Relaxed crystal structures

Rb2TeI2Cl4 (I4/mmm), relaxed in r2SCAN+rVV10:
{"group": "I4/mmm", "cell": {"a": 7.582, "c": 10.714}, "sites": [["Rb", "4d", 0, 0.5, 0.25], ["Te", "2a", 0, 0, 0], ["I", "4e", 0, 0, 0.2729], ["Cl", "8h", 0.2378, 0.2378, 0]]}

Cs2TeI2Cl4 (I4/mmm), relaxed in r2SCAN+rVV10:
{"group": "I4/mmm", "cell": {"a": 7.935, "c": 10.224}, "sites": [["Cs", "4d", 0, 0.5, 0.25], ["Te", "2a", 0, 0, 0], ["I", "4e", 0, 0, 0.2868], ["Cl", "8h", 0.2278, 0.2278, 0]]}

Na2TeI2Cl4 (Pnnm), relaxed in r2SCAN+rVV10:
{"group": "Pnnm", "cell": {"a": 6.498, "b": 6.875, "c": 12.765}, "sites": [["Na", "4e", 0, 0, 0.3061], ["Te", "2a", 0, 0, 0], ["I", "4g", 0.2693, 0.3405, 0], ["Cl", "8h", 0.7799, 0.1526, 0.1467]]}

K2TeI2Cl4 (Pnnm), relaxed in r2SCAN+rVV10:
{"group": "Pnnm", "cell": {"a": 6.73, "b": 7.06, "c": 14.159}, "sites": [["K", "4e", 0, 0, 0.3057], ["Te", "2a", 0, 0, 0], ["I", "4g", 0.2532, 0.3357, 0], ["Cl", "8h", 0.7818, 0.1467, 0.1304]]}

Mg2MoTe2Cl4 (P3m1), relaxed in r2SCAN+rVV10:
{"group": "P3m1", "cell": {"a": 3.583, "c": 19.088}, "sites": [["Mo", "1a", 0, 0, 0], ["Te", "1b", "1/3", "2/3", 0.0932], ["Te", "1b", "1/3", "2/3", 0.9069], ["Cl", "1a", 0, 0, 0.273], ["Mg", "1b", "1/3", "2/3", 0.3454], ["Cl", "1c", "2/3", "1/3", 0.4178], ["Cl", "1a", 0, 0, 0.5802], ["Mg", "1b", "1/3", "2/3", 0.6526], ["Cl", "1c", "2/3", "1/3", 0.725]]}

Rb2TeI4Cl2 (I4/mmm), relaxed in r2SCAN:
{"group": "I4/mmm", "cell": {"a": 8.281, "c": 10.636}, "sites": [["Rb", "4d", 0, 0.5, 0.25], ["Te", "2a", 0, 0, 0], ["I", "8h", 0.2523, 0.2523, 0], ["Cl", "4e", 0, 0, 0.2394]]}

Mg2WTe2Cl4 (P3m1), relaxed in r2SCAN+rVV10:
{"group": "P3m1", "cell": {"a": 3.582, "c": 19.095}, "sites": [["W", "1a", 0, 0, 0], ["Te", "1b", "1/3", "2/3", 0.0933], ["Te", "1b", "1/3", "2/3", 0.9067], ["Cl", "1a", 0, 0, 0.2729], ["Mg", "1b", "1/3", "2/3", 0.3453], ["Cl", "1c", "2/3", "1/3", 0.4178], ["Cl", "1a", 0, 0, 0.5801], ["Mg", "1b", "1/3", "2/3", 0.6525], ["Cl", "1c", "2/3", "1/3", 0.7249]]}
